Relaxed structures from a DFT study of HI adsorbed on Ru/Si-terminated CsCl-type RuSi(110)

They can include metastable forms and reference structures, such as a clean host or a free molecule. Learned potentials proposed many of the starting structures, and made any amorphous part.

A slab (HIRu32Si32), relaxed in rev-vdW-DF2 with the first 32 atoms held:
66
Lattice="10.1525 0 0 -3.3842 9.5719 0 0 0 22.5" pbc="T T F"
Ru 0.846 1.196 6
Si 3.384 1.196 6
Ru 5.922 1.196 6
Si 8.46 1.196 6
Si 0 3.59 6
Ru 2.538 3.59 6
Si 5.076 3.59 6
Ru 7.614 3.59 6
Ru -0.846 5.982 6
Si 1.692 5.982 6
Ru 4.23 5.982 6
Si 6.768 5.982 6
Si -1.692 8.375 6
Ru 0.846 8.375 6
Si 3.384 8.375 6
Ru 5.922 8.375 6
Si 0 0 8.072
Ru 2.538 0 8.072
Si 5.076 0 8.072
Ru 7.614 0 8.072
Ru -0.846 2.393 8.072
Si 1.692 2.393 8.072
Ru 4.23 2.393 8.072
Si 6.768 2.393 8.072
Si -1.692 4.786 8.072
Ru 0.846 4.786 8.072
Si 3.384 4.786 8.072
Ru 5.922 4.786 8.072
Ru -2.538 7.179 8.072
Si 0 7.179 8.072
Ru 2.538 7.179 8.072
Si 5.076 7.179 8.072
Ru 0.845 1.198 10.083
Ru 5.929 1.197 10.092
Ru 2.537 3.596 10.092
Ru 7.576 3.617 10.121
Ru -0.844 5.976 10.093
Ru 4.269 5.955 10.122
Ru 0.848 8.374 10.083
Ru 5.916 8.376 10.093
Si 3.381 1.192 10.172
Si 8.464 1.195 10.182
Si 0.005 3.589 10.182
Si 5.069 3.579 10.197
Si 1.689 5.985 10.182
Si 6.776 5.993 10.199
Si -1.689 8.379 10.173
Si 3.382 8.38 10.182
Ru 7.615 0.003 12.136
Ru -0.848 2.397 12.117
Ru 4.215 2.371 12.12
Ru 0.849 4.788 12.136
Ru -2.526 7.197 12.124
Ru 2.543 7.178 12.117
Ru -0.847 9.571 12.117
Si 6.769 2.368 12.227
Si -1.662 4.797 12.224
Si 3.361 4.778 12.227
Ru 5.92 4.782 12.241
Si 5.077 7.211 12.225
Si 0.006 0.016 12.29
Si 1.681 2.384 12.288
Si 0.013 7.19 12.291
Si 1.687 9.558 12.288
I 5.976 4.863 15.003
H 5.093 3.521 15.376

A slab (HIRu32Si32), relaxed in rev-vdW-DF2 with the first 32 atoms held:
66
Lattice="10.1525 0 0 -3.3842 9.5719 0 0 0 22.5" pbc="T T F"
Ru 0.846 1.196 6
Si 3.384 1.196 6
Ru 5.922 1.196 6
Si 8.46 1.196 6
Si 0 3.59 6
Ru 2.538 3.59 6
Si 5.076 3.59 6
Ru 7.614 3.59 6
Ru -0.846 5.982 6
Si 1.692 5.982 6
Ru 4.23 5.982 6
Si 6.768 5.982 6
Si -1.692 8.375 6
Ru 0.846 8.375 6
Si 3.384 8.375 6
Ru 5.922 8.375 6
Si 0 0 8.072
Ru 2.538 0 8.072
Si 5.076 0 8.072
Ru 7.614 0 8.072
Ru -0.846 2.393 8.072
Si 1.692 2.393 8.072
Ru 4.23 2.393 8.072
Si 6.768 2.393 8.072
Si -1.692 4.786 8.072
Ru 0.846 4.786 8.072
Si 3.384 4.786 8.072
Ru 5.922 4.786 8.072
Ru -2.538 7.179 8.072
Si 0 7.179 8.072
Ru 2.538 7.179 8.072
Si 5.076 7.179 8.072
Ru 0.851 1.199 10.092
Ru 5.922 1.196 10.082
Ru 2.503 3.614 10.123
Ru 7.614 3.596 10.092
Ru -0.813 5.958 10.121
Ru 4.229 5.977 10.092
Ru 0.839 8.374 10.092
Ru 5.924 8.374 10.082
Si 3.388 1.192 10.183
Si 8.458 1.193 10.173
Si -0.007 3.581 10.2
Si 5.081 3.587 10.183
Si 1.698 5.991 10.201
Si 6.763 5.985 10.183
Si -1.696 8.38 10.183
Si 3.388 8.379 10.173
Ru 2.536 0.002 12.135
Ru 4.236 2.389 12.117
Ru 9.286 2.37 12.121
Ru 5.92 4.788 12.135
Ru -2.535 7.177 12.119
Ru 2.553 7.206 12.121
Ru 4.233 9.571 12.118
Si 1.697 2.366 12.225
Ru 0.852 4.782 12.231
Si 3.411 4.79 12.225
Si 8.436 4.781 12.221
Si -0.003 7.204 12.221
Si 5.086 0.015 12.287
Si 6.757 2.379 12.287
Si 5.09 7.19 12.289
Si 6.763 9.556 12.289
I 0.888 4.759 14.983
H -0.427 5.684 15.364

A slab (HIRu32Si32), relaxed in rev-vdW-DF2 with the first 32 atoms held:
66
Lattice="10.1525 0 0 -3.3842 9.5719 0 0 0 22.5" pbc="T T F"
Ru 0.846 1.196 6
Si 3.384 1.196 6
Ru 5.922 1.196 6
Si 8.46 1.196 6
Si 0 3.59 6
Ru 2.538 3.59 6
Si 5.076 3.59 6
Ru 7.614 3.59 6
Ru -0.846 5.982 6
Si 1.692 5.982 6
Ru 4.23 5.982 6
Si 6.768 5.982 6
Si -1.692 8.375 6
Ru 0.846 8.375 6
Si 3.384 8.375 6
Ru 5.922 8.375 6
Si 0 0 8.072
Ru 2.538 0 8.072
Si 5.076 0 8.072
Ru 7.614 0 8.072
Ru -0.846 2.393 8.072
Si 1.692 2.393 8.072
Ru 4.23 2.393 8.072
Si 6.768 2.393 8.072
Si -1.692 4.786 8.072
Ru 0.846 4.786 8.072
Si 3.384 4.786 8.072
Ru 5.922 4.786 8.072
Ru -2.538 7.179 8.072
Si 0 7.179 8.072
Ru 2.538 7.179 8.072
Si 5.076 7.179 8.072
Ru 0.812 1.22 10.121
Ru 5.923 1.202 10.092
Ru 2.539 3.583 10.092
Ru 7.649 3.565 10.123
Ru -0.851 5.98 10.092
Ru 4.231 5.982 10.082
Ru 0.844 8.377 10.082
Ru 5.929 8.377 10.092
Si 3.39 1.194 10.183
Si 8.454 1.187 10.201
Si 0.007 3.598 10.201
Si 5.072 3.591 10.183
Si 1.694 5.986 10.173
Si 6.765 5.986 10.183
Si -1.688 8.371 10.183
Si 3.381 8.372 10.173
Ru 2.536 0.002 12.119
Ru 4.232 2.392 12.135
Ru 0.867 4.809 12.122
Ru 5.918 4.789 12.118
Ru -2.536 7.178 12.135
Ru 2.535 7.181 12.118
Ru 4.215 9.545 12.122
Si 1.716 2.397 12.22
Si 6.741 2.388 12.224
Ru 9.301 2.397 12.231
Si -1.696 4.813 12.224
Si 6.772 9.549 12.22
Si 3.396 4.8 12.288
Si 0.005 7.194 12.289
Si 5.067 7.163 12.288
Si 1.679 9.562 12.289
I 9.285 2.411 14.98
H 0.445 1.475 15.349
